Relaxed surfaces of GaS12Zn4Al5 (P3m1)

Miller indices refer to the conventional cell with roughly a = 3.6 Å, c = 36.9 Å. A slab's termination, or an adsorbate's site, needn't be the most stable one. Unless it was free, the lattice is the bulk crystal's, which may come from another functional.

A (0001) slab (10 Al, 2 Ga, 24 S and 8 Zn atoms), relaxed in r2SCAN with the first 34 atoms held:
44
Lattice="3.6666 0 0 0 6.3507 0 0 0 50.7729" pbc="T T F"
S 1.833 1.058 12.191
S 0 4.234 12.191
Al 0 0 13.518
Al 1.833 3.175 13.518
S 0 2.117 14.7
S 1.833 5.292 14.7
Zn 0 2.117 17.135
Zn 1.833 5.292 17.135
S 1.833 1.058 17.94
S 0 4.234 17.94
S 0 2.117 20.775
S 1.833 5.292 20.775
Al 1.833 1.058 21.602
Al 0 4.234 21.602
S 1.833 1.058 23.856
S 0 4.234 23.856
Al 0 0 25.23
Al 1.833 3.175 25.23
S 0 2.117 26.377
S 1.833 5.292 26.377
Zn 0 2.117 28.883
Zn 1.833 5.292 28.883
S 1.833 1.058 29.628
S 0 4.234 29.628
S 0 2.117 32.468
S 1.833 5.292 32.468
Al 1.833 1.058 33.287
Al 0 4.234 33.287
S 1.833 1.058 35.548
S 0 4.234 35.548
Al 0 0 36.902
Al 1.833 3.175 36.902
S 0 2.117 38.068
S 1.833 5.292 38.068
Ga 0 0.075 7.268
S 0 2.09 8.923
S 1.833 5.327 8.938
Zn 1.833 1.112 9.926
Zn 0 4.189 9.887
Zn 0 2.131 40.441
Zn 1.833 5.222 40.537
S 1.833 1.049 41.248
S 0 4.194 41.378
Ga 1.833 2.418 43.386

A (0001) slab (5 Al, 1 Ga, 12 S and 4 Zn atoms), relaxed in r2SCAN with the first 16 atoms held:
22
Lattice="3.6666 0 0 -1.8333 3.1753 0 0 0 47.9328" pbc="T T F"
Al 0 0 11.404
S 0 2.117 12.57
Zn 0 2.117 15.015
S 1.833 1.058 15.818
Ga 0 0 18.305
S 0 2.117 20.224
Zn 1.833 1.058 21.284
S 1.833 1.058 23.526
Al 0 0 24.853
S 0 2.117 26.035
Zn 0 2.117 28.471
S 1.833 1.058 29.275
S 0 2.117 32.111
Al 1.833 1.058 32.938
S 1.833 1.058 35.191
Al 0 0 36.565
S 0 2.117 6.906
Al 1.833 1.058 7.799
S 1.833 1.058 10.025
S 0 2.117 37.7
Zn 0 2.117 40.278
S 1.833 1.058 40.987
